Relaxed structures: Fm-3m TiC(100) on P6/mmm VB2(10-11)

5 cells of TiC(100) on 4 of VB2(10-11), with [011] along [1-210]; the film is strained by +3.7% and −2.4% in the plane and −0.2% along its normal. The learned potential PET-MAD placed the film on the substrate, for up to three pairs of terminations. DFT then relaxed up to 6 Å on each side of the interface, with the rest of the substrate held and the rest of the film rigid, and the same atoms of each slab alone.

The interface (48 B, 30 C, 30 Ti and 24 V atoms), relaxed in r2SCAN+rVV10:
132
Lattice="2.9856 0 0 0 15.8665 0 0 0 36" pbc="T T F"
B 0.001 1.213 6.514
B 1.494 5.179 6.514
B 0.001 9.146 6.514
B 1.494 13.113 6.514
B 1.493 1.85 6.939
V 0 3.562 6.936
B 0 5.816 6.939
V 1.493 7.529 6.936
B 1.493 9.783 6.939
V 0 11.495 6.936
B 0 13.75 6.939
V 1.493 15.462 6.936
B 1.493 2.905 8.437
B 0 6.872 8.437
B 1.493 10.839 8.437
B 0 14.805 8.437
V 0.001 1.208 8.809
V 1.494 5.175 8.809
V 0.001 9.141 8.809
V 1.494 13.108 8.809
B 0 3.472 9.1
B 1.493 7.438 9.1
B 0 11.405 9.1
B 1.493 15.371 9.1
B 1.492 0.622 10.411
B 2.985 4.589 10.411
B 1.492 8.556 10.411
B 2.985 12.522 10.411
V 1.493 2.877 10.733
V 0 6.844 10.733
V 1.493 10.81 10.733
V 0 14.777 10.733
B 0 1.175 11.06
B 1.493 5.141 11.06
B 0 9.108 11.06
B 1.493 13.074 11.06
B 0 2.298 12.367
B 1.493 6.265 12.367
B 0 10.232 12.367
B 1.493 14.198 12.367
V 1.491 0.602 12.684
V 2.983 4.562 12.681
V 1.491 8.529 12.693
V 2.984 12.491 12.679
B 1.491 2.858 13.025
B 2.984 6.834 13.008
B 1.491 10.783 13.031
B 2.984 14.763 13.014
B 2.98 0.032 14.316
B 1.489 3.982 14.338
B 2.98 7.955 14.333
B 1.488 11.915 14.329
V 1.488 6.247 14.577
V 1.487 14.194 14.627
V 2.98 2.306 14.692
V 2.98 10.216 14.682
B 1.486 0.586 14.999
B 2.981 4.537 14.981
B 1.486 8.498 15.016
B 2.98 12.495 14.977
B 1.483 1.741 16.326
B 2.98 5.665 16.302
B 2.978 13.606 16.323
B 1.481 9.573 16.374
V 2.976 15.844 16.52
V 1.49 4.033 16.614
V 1.484 11.853 16.552
B 1.486 6.277 16.692
V 2.974 7.862 16.673
B 1.486 14.131 17.007
B 2.972 10.178 17.052
B 2.973 2.11 17.172
C 2.966 11.203 18.259
C 2.962 1.317 18.603
C 2.946 4.482 18.69
C 2.96 7.784 18.785
Ti 1.471 9.327 18.779
Ti 1.462 6.169 18.878
Ti 1.461 2.941 18.976
Ti 1.466 12.681 19.045
C 2.957 14.152 19.03
Ti 1.466 15.624 19.029
C 1.462 9.395 20.927
C 1.458 2.99 21.025
Ti 2.949 4.588 21.027
C 1.459 6.179 20.968
Ti 2.954 7.79 20.96
Ti 2.953 1.417 21.123
Ti 2.953 10.944 21.104
C 1.461 12.511 21.071
C 1.461 15.727 21.088
Ti 2.953 14.133 21.153
C 2.951 7.772 23.146
C 2.95 1.437 23.191
Ti 1.458 3.032 23.203
C 2.949 4.606 23.154
Ti 1.458 6.198 23.162
Ti 1.459 9.335 23.177
C 2.951 10.928 23.168
Ti 1.458 12.524 23.227
C 2.95 14.118 23.22
Ti 1.458 15.71 23.234
Ti 2.95 1.426 25.34
C 1.458 3.011 25.348
Ti 2.95 4.6 25.34
C 1.458 6.184 25.348
Ti 2.95 7.773 25.34
C 1.458 9.357 25.348
Ti 2.95 10.946 25.34
C 1.458 12.531 25.348
Ti 2.95 14.12 25.34
C 1.458 15.704 25.348
C 2.949 1.424 27.495
Ti 1.457 3.013 27.478
C 2.949 4.597 27.495
Ti 1.457 6.186 27.478
C 2.949 7.771 27.495
Ti 1.457 9.359 27.478
C 2.949 10.944 27.495
Ti 1.457 12.532 27.478
C 2.949 14.117 27.495
Ti 1.457 15.706 27.478
Ti 2.949 1.425 29.559
Ti 2.949 4.598 29.559
Ti 2.949 7.771 29.559
Ti 2.949 10.945 29.559
Ti 2.949 14.118 29.559
C 1.457 3.011 29.659
C 1.457 6.184 29.659
C 1.457 9.358 29.659
C 1.457 12.531 29.659
C 1.457 15.704 29.659

The strained slab of Fm-3m TiC(100) alone (30 C and 30 Ti atoms), relaxed in r2SCAN+rVV10:
60
Lattice="2.9856 0 0 0 15.8665 0 0 0 24" pbc="T T F"
C 2.817 1.448 6.596
C 2.817 4.621 6.596
C 2.817 7.794 6.596
C 2.817 10.968 6.596
C 2.817 14.141 6.596
Ti 1.324 3.034 6.692
Ti 1.324 6.208 6.692
Ti 1.324 9.381 6.692
Ti 1.324 12.554 6.692
Ti 1.324 15.728 6.692
Ti 2.817 1.448 8.784
C 1.325 3.034 8.759
Ti 2.817 4.621 8.784
C 1.325 6.208 8.759
Ti 2.817 7.794 8.784
C 1.325 9.381 8.759
Ti 2.817 10.968 8.784
C 1.325 12.554 8.759
Ti 2.817 14.141 8.784
C 1.325 15.728 8.759
C 2.817 1.448 10.913
Ti 1.325 3.034 10.926
C 2.817 4.621 10.913
Ti 1.325 6.208 10.926
C 2.817 7.794 10.913
Ti 1.325 9.381 10.926
C 2.817 10.968 10.913
Ti 1.325 12.554 10.926
C 2.817 14.141 10.913
Ti 1.325 15.728 10.926
Ti 2.817 1.449 13.074
C 1.326 3.033 13.082
Ti 2.817 4.622 13.074
C 1.326 6.207 13.082
Ti 2.817 7.795 13.074
C 1.326 9.38 13.082
Ti 2.817 10.969 13.074
C 1.326 12.553 13.082
Ti 2.817 14.142 13.074
C 1.326 15.726 13.082
C 2.817 1.446 15.228
Ti 1.325 3.035 15.212
C 2.817 4.62 15.228
Ti 1.325 6.208 15.212
C 2.817 7.793 15.228
Ti 1.325 9.381 15.212
C 2.817 10.966 15.228
Ti 1.325 12.555 15.212
C 2.817 14.14 15.228
Ti 1.325 15.728 15.212
Ti 2.817 1.447 17.293
Ti 2.817 4.62 17.293
Ti 2.817 7.794 17.293
Ti 2.817 10.967 17.293
Ti 2.817 14.14 17.293
C 1.325 3.033 17.392
C 1.325 6.207 17.392
C 1.325 9.38 17.392
C 1.325 12.553 17.392
C 1.325 15.727 17.392
